Relaxed structures from a DFT study of atomic C adsorbed on Rh(111) precovered with 6.0 I per nm²

They can include metastable forms and reference structures, such as a clean host or a free molecule. Learned potentials proposed many of the starting structures, and made any amorphous part.

A slab (CI6Rh64), relaxed in rev-vdW-DF2 with the first 32 atoms held:
71
Lattice="10.7803 0 0 -5.3901 9.336 0 0 0 22.5" pbc="T T F"
Rh 0 1.556 6
Rh 2.695 1.556 6
Rh 5.39 1.556 6
Rh 8.085 1.556 6
Rh -1.347 3.89 6
Rh 1.347 3.89 6
Rh 4.043 3.89 6
Rh 6.738 3.89 6
Rh -2.695 6.224 6
Rh 0 6.224 6
Rh 2.695 6.224 6
Rh 5.39 6.224 6
Rh -4.043 8.558 6
Rh -1.348 8.558 6
Rh 1.348 8.558 6
Rh 4.043 8.558 6
Rh 1.347 0.778 8.2
Rh 4.043 0.778 8.2
Rh 6.738 0.778 8.2
Rh 9.433 0.778 8.2
Rh 0 3.112 8.2
Rh 2.695 3.112 8.2
Rh 5.39 3.112 8.2
Rh 8.085 3.112 8.2
Rh -1.347 5.446 8.2
Rh 1.347 5.446 8.2
Rh 4.043 5.446 8.2
Rh 6.738 5.446 8.2
Rh -2.695 7.78 8.2
Rh 0 7.78 8.2
Rh 2.695 7.78 8.2
Rh 5.39 7.78 8.2
Rh -0.002 0.004 10.351
Rh 2.694 0.001 10.392
Rh 1.343 2.334 10.368
Rh 4.047 2.327 10.367
Rh 6.737 2.337 10.367
Rh 9.425 2.337 10.376
Rh -2.691 4.673 10.37
Rh 0.014 4.667 10.386
Rh 2.682 4.673 10.362
Rh 5.378 4.672 10.362
Rh -4.036 7.006 10.366
Rh -1.349 7.001 10.416
Rh 1.326 7.016 10.387
Rh 4.04 7.012 10.368
Rh -0.017 9.324 10.387
Rh 2.692 9.329 10.37
Rh 2.704 1.541 12.534
Rh -0.019 1.564 12.542
Rh 5.373 1.575 12.543
Rh 8.101 1.598 12.53
Rh -1.357 3.865 12.544
Rh 4.064 3.893 12.534
Rh 6.727 3.881 12.538
Rh 5.361 6.23 12.532
Rh 4.062 8.56 12.529
Rh 1.34 3.86 12.557
Rh -2.712 6.248 12.558
Rh 2.767 6.185 12.566
Rh -4.048 8.572 12.561
Rh -1.402 8.579 12.63
Rh 1.346 8.604 12.632
Rh -0.051 6.185 12.698
C 1.449 6.981 13.588
I 10.684 0.038 14.743
I 6.539 5.417 14.729
I 6.802 1.13 14.769
I 2.944 3.028 14.751
I -0.614 4.561 14.949
I -1.657 8.451 15.238

A slab (CI6Rh64), relaxed in rev-vdW-DF2 with the first 32 atoms held:
71
Lattice="10.7803 0 0 -5.3901 9.336 0 0 0 22.5" pbc="T T F"
Rh 0 1.556 6
Rh 2.695 1.556 6
Rh 5.39 1.556 6
Rh 8.085 1.556 6
Rh -1.347 3.89 6
Rh 1.347 3.89 6
Rh 4.043 3.89 6
Rh 6.738 3.89 6
Rh -2.695 6.224 6
Rh 0 6.224 6
Rh 2.695 6.224 6
Rh 5.39 6.224 6
Rh -4.043 8.558 6
Rh -1.348 8.558 6
Rh 1.348 8.558 6
Rh 4.043 8.558 6
Rh 1.347 0.778 8.2
Rh 4.043 0.778 8.2
Rh 6.738 0.778 8.2
Rh 9.433 0.778 8.2
Rh 0 3.112 8.2
Rh 2.695 3.112 8.2
Rh 5.39 3.112 8.2
Rh 8.085 3.112 8.2
Rh -1.347 5.446 8.2
Rh 1.347 5.446 8.2
Rh 4.043 5.446 8.2
Rh 6.738 5.446 8.2
Rh -2.695 7.78 8.2
Rh 0 7.78 8.2
Rh 2.695 7.78 8.2
Rh 5.39 7.78 8.2
Rh 0 0.004 10.371
Rh 2.695 0.011 10.36
Rh 8.078 0.001 10.367
Rh 1.34 2.337 10.352
Rh 4.045 2.337 10.399
Rh 6.731 2.324 10.399
Rh 9.42 2.336 10.374
Rh -2.693 4.674 10.374
Rh 0.004 4.67 10.368
Rh 2.689 4.669 10.375
Rh 5.392 4.661 10.373
Rh -1.351 7.014 10.357
Rh 1.356 7.003 10.376
Rh 4.032 7.007 10.372
Rh 6.728 7.001 10.372
Rh -0.009 9.331 10.397
Rh -0.002 1.556 12.541
Rh 1.327 3.878 12.526
Rh 4.064 3.866 12.546
Rh 5.407 6.238 12.539
Rh -4.079 8.572 12.528
Rh -1.374 8.602 12.534
Rh 4.082 8.561 12.534
Rh 8.084 1.542 12.566
Rh 2.689 1.576 12.562
Rh -1.354 3.897 12.562
Rh 6.737 3.888 12.557
Rh -2.718 6.216 12.571
Rh -0.094 6.178 12.555
Rh 2.704 6.208 12.649
Rh 1.32 8.623 12.629
Rh 5.371 1.561 12.654
C 1.211 6.981 13.571
I 1.277 2.437 14.745
I -2.768 7.901 14.722
I 8.65 0.13 14.832
I 8.123 3.99 14.849
I 4.216 5.397 14.775
I 5.131 1.512 15.266

A slab (CI6Rh64), relaxed in rev-vdW-DF2 with the first 32 atoms held:
71
Lattice="10.7803 0 0 -5.3901 9.336 0 0 0 22.5" pbc="T T F"
Rh 0 1.556 6
Rh 2.695 1.556 6
Rh 5.39 1.556 6
Rh 8.085 1.556 6
Rh -1.347 3.89 6
Rh 1.347 3.89 6
Rh 4.043 3.89 6
Rh 6.738 3.89 6
Rh -2.695 6.224 6
Rh 0 6.224 6
Rh 2.695 6.224 6
Rh 5.39 6.224 6
Rh -4.043 8.558 6
Rh -1.348 8.558 6
Rh 1.348 8.558 6
Rh 4.043 8.558 6
Rh 1.347 0.778 8.2
Rh 4.043 0.778 8.2
Rh 6.738 0.778 8.2
Rh 9.433 0.778 8.2
Rh 0 3.112 8.2
Rh 2.695 3.112 8.2
Rh 5.39 3.112 8.2
Rh 8.085 3.112 8.2
Rh -1.347 5.446 8.2
Rh 1.347 5.446 8.2
Rh 4.043 5.446 8.2
Rh 6.738 5.446 8.2
Rh -2.695 7.78 8.2
Rh 0 7.78 8.2
Rh 2.695 7.78 8.2
Rh 5.39 7.78 8.2
Rh 5.379 0.009 10.376
Rh 8.075 0.006 10.361
Rh -1.339 2.34 10.365
Rh 1.336 2.331 10.387
Rh 6.746 2.336 10.376
Rh 4.039 2.35 10.385
Rh -2.699 4.683 10.385
Rh 0.007 4.68 10.395
Rh 2.685 4.66 10.373
Rh 5.385 4.665 10.37
Rh -1.356 6.997 10.377
Rh 1.343 6.993 10.365
Rh 4.034 7.009 10.356
Rh 6.726 6.995 10.374
Rh -5.382 9.334 10.363
Rh -2.685 9.335 10.389
Rh 0.013 1.512 12.533
Rh 5.375 6.242 12.547
Rh 2.686 6.258 12.498
Rh 4.033 8.535 12.515
Rh 1.371 8.58 12.517
Rh 2.707 1.525 12.564
Rh 5.394 1.57 12.567
Rh 8.067 1.553 12.558
Rh -1.436 3.853 12.574
Rh 4.033 3.898 12.557
Rh 6.736 3.894 12.572
Rh -2.75 6.223 12.563
Rh -0.006 6.262 12.643
Rh -4.038 8.547 12.556
Rh -1.344 8.6 12.556
Rh 1.379 3.829 12.694
C -0.107 4.629 13.592
I 9.452 0.635 14.726
I 3.839 5.74 14.76
I 0.193 8.064 14.797
I 6.157 2.728 14.876
I -3.456 7.348 14.879
I 2.163 2.309 14.999

A slab (CI6Rh64), relaxed in rev-vdW-DF2 with the first 32 atoms held:
71
Lattice="10.7803 0 0 -5.3901 9.336 0 0 0 22.5" pbc="T T F"
Rh 0 1.556 6
Rh 2.695 1.556 6
Rh 5.39 1.556 6
Rh 8.085 1.556 6
Rh -1.347 3.89 6
Rh 1.347 3.89 6
Rh 4.043 3.89 6
Rh 6.738 3.89 6
Rh -2.695 6.224 6
Rh 0 6.224 6
Rh 2.695 6.224 6
Rh 5.39 6.224 6
Rh -4.043 8.558 6
Rh -1.348 8.558 6
Rh 1.348 8.558 6
Rh 4.043 8.558 6
Rh 1.347 0.778 8.2
Rh 4.043 0.778 8.2
Rh 6.738 0.778 8.2
Rh 9.433 0.778 8.2
Rh 0 3.112 8.2
Rh 2.695 3.112 8.2
Rh 5.39 3.112 8.2
Rh 8.085 3.112 8.2
Rh -1.347 5.446 8.2
Rh 1.347 5.446 8.2
Rh 4.043 5.446 8.2
Rh 6.738 5.446 8.2
Rh -2.695 7.78 8.2
Rh 0 7.78 8.2
Rh 2.695 7.78 8.2
Rh 5.39 7.78 8.2
Rh 2.697 0.003 10.399
Rh 8.073 0.002 10.374
Rh 10.772 0.002 10.353
Rh -1.344 2.335 10.368
Rh 1.342 2.334 10.376
Rh 4.044 2.326 10.373
Rh 6.739 2.34 10.374
Rh -2.7 4.679 10.357
Rh 0.008 4.669 10.376
Rh 2.684 4.673 10.372
Rh 5.38 4.667 10.373
Rh -4.044 7.013 10.36
Rh -1.357 6.996 10.398
Rh 1.34 7.003 10.368
Rh 4.042 7.006 10.372
Rh -0.007 9.326 10.399
Rh -0.021 1.544 12.527
Rh 2.716 1.532 12.546
Rh 4.059 3.903 12.54
Rh 2.732 6.225 12.535
Rh 5.352 6.237 12.528
Rh -2.721 6.267 12.534
Rh 4.04 8.557 12.542
Rh 5.389 1.554 12.558
Rh 8.078 1.563 12.562
Rh -1.442 3.845 12.554
Rh 1.355 3.875 12.648
Rh 6.714 3.882 12.571
Rh -0.028 6.288 12.632
Rh 1.347 8.544 12.566
Rh -4.048 8.578 12.562
Rh -1.367 8.563 12.652
C -0.139 4.645 13.574
I 10.709 0.101 14.745
I 6.667 5.566 14.722
I 6.775 1.657 14.849
I 2.864 3.063 14.774
I 1.914 7.131 14.833
I -1.604 8.513 15.265
